Relaxed surfaces of RuBiSe (P21/c)

Miller indices refer to the conventional cell with roughly a = 6.5 Å, b = 6.5 Å, c = 6.6 Å, beta = 114.0°. A slab's termination, or an adsorbate's site, needn't be the most stable one. Unless it was free, the lattice is the bulk crystal's, which may come from another functional.

A (010) slab (8 Bi, 8 Ru and 8 Se atoms), relaxed in r2SCAN:
24
Lattice="6.5502 0 0 -2.6024 6.0303 0 0 0 25.8972" pbc="T T F"
Se 5.095 0.989 7.237
Bi 0.796 3.754 7.171
Ru 3.123 4.909 8.185
Ru 0.703 1.196 8.325
Bi 3.21 2.266 8.928
Se -1.147 4.967 8.97
Se 0.13 1.98 10.454
Bi 1.947 5.277 10.486
Ru -0.467 4.199 11.268
Ru 4.438 1.822 11.409
Bi 2.012 0.752 12.223
Se 3.844 4.07 12.215
Se 5.146 1.055 13.682
Bi 0.711 3.767 13.675
Ru 3.137 4.837 14.488
Ru 0.835 1.184 14.63
Bi 3.248 2.262 15.411
Se -1.171 4.995 15.444
Se 0.155 1.952 16.927
Bi 1.908 5.281 16.969
Ru -0.598 4.211 17.573
Ru 4.424 1.893 17.712
Bi 2.097 0.738 18.727
Se 3.794 4.004 18.66

A (11-1) slab (12 Bi, 12 Ru and 12 Se atoms), relaxed in r2SCAN:
36
Lattice="7.2076 0 0 -3.5878 8.4589 0 0 0 26.6433" pbc="T T F"
Se 0.013 5.81 7.373
Bi 3.524 6.122 7.678
Se 5.481 2.54 8.43
Bi 1.727 2.341 8.528
Ru -1.437 4.895 9.059
Ru 6.792 0.63 9.174
Ru 1.421 5.013 9.202
Ru 4.013 0.868 9.319
Bi -1.679 7.614 9.656
Se 1.694 7.371 10.011
Bi 3.655 4.661 10.8
Se -0.115 4.464 11.035
Se 3.658 1.879 11.427
Bi -0.065 1.679 11.616
Se -1.715 7.398 12.552
Bi 1.729 7.22 12.819
Ru 2.142 1.304 13.257
Ru -0.367 5.505 13.286
Ru 5.034 1.412 13.387
Ru 3.955 5.67 13.358
Bi 1.859 3.955 13.825
Se 5.302 3.776 14.091
Bi 0.033 1.037 15.027
Se 3.518 0.837 15.216
Se 3.703 6.711 15.609
Bi -0.067 6.514 15.844
Se 1.893 3.804 16.632
Bi 5.267 3.561 16.987
Ru 3.162 1.848 17.325
Ru 2.166 6.162 17.441
Ru 0.383 2.086 17.469
Ru -2.182 6.28 17.585
Bi 5.449 0.375 18.115
Se 1.695 0.176 18.214
Bi 0.064 5.052 18.965
Se 3.575 5.365 19.27

A (100) slab (8 Bi, 8 Ru and 8 Se atoms), relaxed in r2SCAN:
24
Lattice="6.4436 0 0 0 6.5678 0 0 0 24.7442" pbc="T T F"
Bi 0.888 3.181 7.253
Bi 2.334 6.465 7.253
Ru 6.427 0.859 8.216
Ru 3.238 4.143 8.216
Se 4.097 1.808 8.413
Se 5.569 5.092 8.413
Se 0.898 1.551 10.261
Se 2.324 4.835 10.261
Ru 3.151 2.523 10.576
Ru 0.071 5.807 10.576
Bi 4.104 0.11 11.503
Bi 5.562 3.394 11.503
Bi 2.34 2.485 13.241
Bi 0.882 5.769 13.241
Ru 3.292 0.072 14.168
Ru 6.373 3.356 14.168
Se 5.546 1.045 14.483
Se 4.12 4.329 14.483
Se 2.347 0.787 16.331
Se 0.875 4.071 16.331
Ru 0.017 1.736 16.528
Ru 3.205 5.02 16.528
Bi 4.11 2.698 17.491
Bi 5.555 5.982 17.491

A (001) slab (8 Bi, 8 Ru and 8 Se atoms), relaxed in r2SCAN:
24
Lattice="6.4436 0 0 0 6.5502 0 0 0 25.0116" pbc="T T F"
Bi 4.157 4.66 7.336
Se 5.564 1.184 7.558
Ru 0.001 3.387 7.839
Ru 3.389 0.436 8.393
Se 2.32 2.67 8.366
Bi 0.899 5.852 8.644
Bi 5.533 3.322 10.301
Se 4.105 6.434 10.573
Ru 3.127 2.119 10.673
Ru 6.374 5.73 11.318
Se 0.87 1.417 11.436
Bi 2.339 4.55 11.747
Bi 4.105 2 13.264
Se 5.574 5.133 13.576
Ru 0.069 0.82 13.693
Ru 3.317 4.432 14.339
Se 2.339 0.116 14.438
Bi 0.91 3.228 14.711
Bi 5.545 0.699 16.368
Se 4.124 3.88 16.646
Ru 3.055 6.114 16.619
Ru 6.442 3.163 17.172
Se 0.88 5.366 17.454
Bi 2.286 1.89 17.676
